Relaxed structures: Y8SiBi3Te4

One point defect at a time was put into Y8SiBi3Te4: Y vacancy (next to 3 Bi and 3 Te); Y vacancy (next to 2 Bi, 1 Si and 3 Te); Te vacancy (site 1 of 2). The perfect cell has 32 atoms. Its lattice was held, and the atoms relaxed.

Y8SiBi3Te4 (R-3m), relaxed in r2SCAN:
{"group": "R-3m", "cell": {"a": 8.776, "c": 21.461}, "sites": [["Bi", "9e", 0, 0.5, 0], ["Si", "3a", 0, 0, 0], ["Te", "3b", 0, 0, 0.5], ["Te", "9d", 0, 0.5, 0.5], ["Y", "6c", 0, 0, 0.2516], ["Y", "18h", 0.0199, 0.5099, 0.7439]]}

Y8SiBi3Te4 (R-3m), relaxed in PBEsol:
{"group": "R-3m", "cell": {"a": 8.663, "c": 21.117}, "sites": [["Bi", "9e", 0, 0.5, 0], ["Si", "3a", 0, 0, 0], ["Te", "3b", 0, 0, 0.5], ["Te", "9d", 0, 0.5, 0.5], ["Y", "6c", 0, 0, 0.2506], ["Y", "18h", 0.0194, 0.5097, 0.7448]]}

A neutral Y vacancy (next to 3 Bi and 3 Te) in Y8SiBi3Te4 (R-3m), 32-atom cell, relaxed in r2SCAN:
{"group": "R3m", "cell": {"a": 8.776, "c": 42.922}, "sites": [["Bi", "9b", 0.0008, 0.5004, 0.9996], ["Bi", "9b", 0.0123, 0.5061, 0.5015], ["Si", "3a", 0, 0, 0.4998], ["Si", "3a", 0, 0, 0.9997], ["Te", "3a", 0, 0, 0.2501], ["Te", "3a", 0, 0, 0.7495], ["Te", "9b", 0.001, 0.5005, 0.7502], ["Te", "9b", 0.167, 0.3341, 0.5827], ["Y", "3a", 0, 0, 0.1283], ["Y", "3a", 0, 0, 0.3742], ["Y", "3a", 0, 0, 0.6244], ["Y", "9b", 0.0131, 0.5065, 0.1287], ["Y", "9b", 0.02, 0.51, 0.6267], ["Y", "9b", 0.1734, 0.3469, 0.2052], ["Y", "9b", 0.176, 0.352, 0.7051]]}

A neutral Y vacancy (next to 3 Bi and 3 Te) in Y8SiBi3Te4 (R-3m), 32-atom cell, relaxed in PBEsol:
{"group": "R3m", "cell": {"a": 8.663, "c": 42.234}, "sites": [["Bi", "9b", 0.1668, 0.3337, 0.3338], ["Bi", "9b", 0.1759, 0.3517, 0.8312], ["Si", "3a", 0, 0, 0.0002], ["Si", "3a", 0, 0, 0.5002], ["Te", "3a", 0, 0, 0.2504], ["Te", "3a", 0, 0, 0.7499], ["Te", "9b", 0.0049, 0.5025, 0.7513], ["Te", "9b", 0.1682, 0.3364, 0.5829], ["Y", "3a", 0, 0, 0.3766], ["Y", "3a", 0, 0, 0.6251], ["Y", "3a", 0, 0, 0.8713], ["Y", "9b", 0.0131, 0.5065, 0.1278], ["Y", "9b", 0.0179, 0.5089, 0.6277], ["Y", "9b", 0.1738, 0.3476, 0.2053], ["Y", "9b", 0.1762, 0.3524, 0.7069]]}

A neutral Y vacancy (next to 2 Bi, 1 Si and 3 Te) in Y8SiBi3Te4 (R-3m), 32-atom cell, relaxed in r2SCAN:
31
Lattice="-8.7762 0 0 -4.3881 7.6004 0 4.3881 2.5335 -14.3074" pbc="T T T"
Bi -2.182 6.327 -14.303
Y -4.381 4.914 -12.658
Y -2.058 8.938 -12.658
Y 0.01 5.061 -12.565
Y -6.698 8.934 -12.646
Te -2.2 3.806 -10.722
Te 2.194 3.8 -10.733
Te -4.408 7.612 -10.749
Te -0.008 7.602 -10.722
Y -4.42 2.552 -8.849
Y 0.018 2.716 -8.759
Y -6.731 6.227 -8.759
Y -2.183 6.327 -8.774
Si -0.095 5.122 -7.215
Bi -6.576 8.864 -7.162
Bi -6.583 1.388 -7.054
Bi -4.493 5.007 -7.054
Y -2.076 3.877 -5.506
Y -8.784 7.459 -5.506
Y -4.369 7.589 -5.42
Te -8.727 2.536 -3.609
Te -10.951 6.323 -3.576
Te -6.56 6.29 -3.609
Te -4.296 2.48 -3.527
Y -8.731 5.041 -1.792
Y -6.668 1.22 -1.712
Y -2.056 1.187 -1.744
Y -4.391 5.165 -1.712
Bi -10.953 3.797 -0.013
Si -13.14 7.586 -0.014
Bi -8.765 7.588 -0.013

A neutral Y vacancy (next to 2 Bi, 1 Si and 3 Te) in Y8SiBi3Te4 (R-3m), 32-atom cell, relaxed in PBEsol:
31
Lattice="-8.6626 0 0 -4.3313 7.502 0 4.3313 2.5007 -14.078" pbc="T T T"
Bi -2.155 6.246 -14.075
Y -4.327 4.853 -12.437
Y -6.611 8.818 -12.415
Y -2.035 8.823 -12.437
Y 0.008 4.997 -12.343
Te 2.166 3.751 -10.561
Te -4.345 7.51 -10.566
Te -2.172 3.773 -10.539
Te -0.022 7.497 -10.539
Y -4.354 2.514 -8.738
Y 0.012 2.662 -8.654
Y -6.631 6.161 -8.654
Y -2.156 6.246 -8.614
Si -0.067 5.04 -7.085
Bi -6.49 8.748 -7.046
Bi -6.495 1.417 -6.911
Bi -4.475 4.916 -6.911
Y -2.052 3.823 -5.4
Y -8.669 7.367 -5.4
Y -4.311 7.49 -5.317
Te -8.586 2.52 -3.579
Te -6.476 6.176 -3.579
Te -4.256 2.457 -3.491
Te -10.81 6.241 -3.52
Y -8.624 4.979 -1.778
Y -6.584 1.201 -1.696
Y -2.021 1.167 -1.747
Y -4.332 5.102 -1.696
Bi -10.814 3.743 -0.017
Si -12.971 7.489 -0.016
Bi -8.649 7.494 -0.017

A neutral Te vacancy (site 1 of 2) in Y8SiBi3Te4 (R-3m), 32-atom cell, relaxed in r2SCAN:
{"group": "R-3m", "cell": {"a": 8.776, "c": 42.922}, "sites": [["Bi", "18h", 0.002, 0.501, 0.2493], ["Si", "6c", 0, 0, 0.2506], ["Te", "3a", 0, 0, 0], ["Te", "9d", 0, 0.5, 0.5], ["Te", "9e", 0, 0.5, 0], ["Y", "6c", 0, 0, 0.1244], ["Y", "6c", 0, 0, 0.3762], ["Y", "18h", 0.0166, 0.5083, 0.3778], ["Y", "18h", 0.028, 0.514, 0.8785]]}

A neutral Te vacancy (site 1 of 2) in Y8SiBi3Te4 (R-3m), 32-atom cell, relaxed in PBEsol:
{"group": "R-3m", "cell": {"a": 8.663, "c": 42.234}, "sites": [["Bi", "18h", 0.0022, 0.5011, 0.2493], ["Si", "6c", 0, 0, 0.2512], ["Te", "3a", 0, 0, 0], ["Te", "9d", 0, 0.5, 0.5], ["Te", "9e", 0, 0.5, 0], ["Y", "6c", 0, 0, 0.1249], ["Y", "6c", 0, 0, 0.3757], ["Y", "18h", 0.0151, 0.5076, 0.3771], ["Y", "18h", 0.0304, 0.5152, 0.8786]]}
